Relaxed surfaces of MoReTa4N4 (Cmmm)

Miller indices refer to the conventional cell with roughly a = 4.3 Å, b = 12.5 Å, c = 4.3 Å. A slab's termination, or an adsorbate's site, needn't be the most stable one. Unless it was free, the lattice is the bulk crystal's, which may come from another functional.

A (010) slab (3 Mo, 12 N, 3 Re and 12 Ta atoms), relaxed in r2SCAN:
30
Lattice="4.2992 0 0 0 4.2974 0 0 0 31.883" pbc="T T F"
N 0 0 7.429
N 2.15 2.149 7.462
Ta 2.15 0 7.867
Ta 0 2.149 7.867
Mo 0 0 9.667
Re 2.15 2.149 9.668
Ta 2.15 0 11.489
Ta 0 2.149 11.493
N 0 0 11.887
N 2.15 2.149 11.868
N 2.15 0 13.749
N 0 2.149 13.727
Ta 0 0 14.123
Ta 2.15 2.149 14.127
Re 2.15 0 15.941
Mo 0 2.149 15.941
Ta 0 0 17.76
Ta 2.15 2.149 17.756
N 2.15 0 18.134
N 0 2.149 18.156
N 0 0 19.996
N 2.15 2.149 20.015
Ta 2.15 0 20.394
Ta 0 2.149 20.39
Mo 0 0 22.216
Re 2.15 2.149 22.215
Ta 2.15 0 24.016
Ta 0 2.149 24.016
N 2.15 2.149 24.421
N 0 0 24.454
